Relaxed surfaces of PaNO (P4/nmm)

Miller indices refer to the conventional cell with roughly a = 3.8 Å, c = 5.5 Å. A slab's termination, or an adsorbate's site, needn't be the most stable one. Unless it was free, the lattice is the bulk crystal's, which may come from another functional.

A (101) slab (10 N, 10 O and 10 Pa atoms), relaxed in r2SCAN+rVV10:
30
Lattice="3.8119 0 0 0 6.6195 0 0 0 29.5239" pbc="T T F"
O 0.953 2.741 7.82
N 2.859 6.089 7.788
Pa 0.953 0.491 8.523
Pa 2.859 3.938 8.585
N 0.953 4.989 9.327
O 2.859 1.646 9.357
O 0.953 0.563 10.859
N 2.859 3.878 10.852
Pa 0.953 4.921 11.605
Pa 2.859 1.733 11.686
N 0.953 2.78 12.424
O 2.859 6.085 12.424
N 2.859 1.68 13.983
O 0.953 4.991 13.984
Pa 0.953 2.726 14.719
Pa 2.859 6.157 14.805
N 0.953 0.583 15.541
O 2.859 3.892 15.54
O 0.953 2.797 17.1
N 2.859 6.102 17.1
Pa 0.953 0.531 17.838
Pa 2.859 3.962 17.919
O 2.859 1.7 18.665
N 0.953 5.005 18.672
O 0.953 0.617 20.167
N 2.859 3.893 20.197
Pa 0.953 4.944 20.939
Pa 2.859 1.772 21.001
N 0.953 2.793 21.736
O 2.859 6.142 21.704

A (201) slab (12 N, 12 O and 12 Pa atoms), relaxed in r2SCAN+rVV10:
36
Lattice="3.8119 0 0 0 11.4751 0 0 0 26.2864" pbc="T T F"
N 2.859 10.991 7.838
Pa 0.953 0.71 8.347
O 2.859 2.008 8.628
O 0.953 7.945 8.717
Pa 2.859 9.247 9.214
N 2.859 4.928 9.523
N 0.953 10.491 9.65
Pa 0.953 6.034 9.992
O 0.953 1.576 10.413
O 2.859 7.38 10.529
Pa 2.859 3.014 10.743
N 0.953 4.164 11.239
N 2.859 9.876 11.427
Pa 0.953 11.081 11.869
O 2.859 0.961 12.233
O 0.953 6.69 12.237
Pa 2.859 8.061 12.795
N 2.859 3.545 13.046
N 0.953 9.236 13.24
Pa 0.953 4.719 13.491
O 2.859 6.09 14.049
O 0.953 0.344 14.054
Pa 2.859 1.7 14.417
N 0.953 2.904 14.859
N 2.859 8.617 15.047
Pa 0.953 9.766 15.543
O 0.953 5.401 15.757
O 2.859 11.204 15.874
Pa 2.859 6.747 16.294
N 2.859 2.289 16.636
N 0.953 7.852 16.763
Pa 0.953 3.533 17.073
O 2.859 4.836 17.57
O 0.953 10.772 17.659
Pa 2.859 0.595 17.94
N 0.953 1.79 18.448

A (101) slab (14 N, 14 O and 14 Pa atoms), relaxed in r2SCAN+rVV10 with the first 12 atoms held:
42
Lattice="3.8119 0 0 0 6.6195 0 0 0 35.7568" pbc="T T F"
Pa 2.859 6.157 14.805
N 0.953 0.583 15.541
O 2.859 3.892 15.541
O 0.953 2.795 17.099
N 2.859 6.105 17.099
Pa 0.953 0.53 17.836
Pa 2.859 3.962 17.921
O 2.859 1.697 18.658
N 0.953 5.007 18.658
O 0.953 0.6 20.216
N 2.859 3.909 20.216
Pa 0.953 4.955 20.952
O 0.953 2.741 7.82
N 2.859 6.089 7.788
Pa 0.953 0.491 8.523
Pa 2.859 3.938 8.585
N 0.953 4.989 9.327
O 2.859 1.646 9.357
O 0.953 0.563 10.859
N 2.859 3.878 10.852
Pa 0.953 4.921 11.605
Pa 2.859 1.733 11.686
N 0.953 2.78 12.424
O 2.859 6.085 12.424
N 2.859 1.68 13.983
O 0.953 4.991 13.984
Pa 0.953 2.726 14.719
Pa 2.859 1.767 21.038
N 0.953 2.812 21.773
O 2.859 6.121 21.773
N 2.859 1.712 23.333
O 0.953 5.026 23.332
Pa 0.953 2.76 24.071
Pa 2.859 6.191 24.152
N 0.953 0.615 24.905
O 2.859 3.929 24.898
O 0.953 2.846 26.4
N 2.859 6.123 26.43
Pa 0.953 0.554 27.172
Pa 2.859 4.001 27.234
O 2.859 1.751 27.937
N 0.953 5.023 27.969
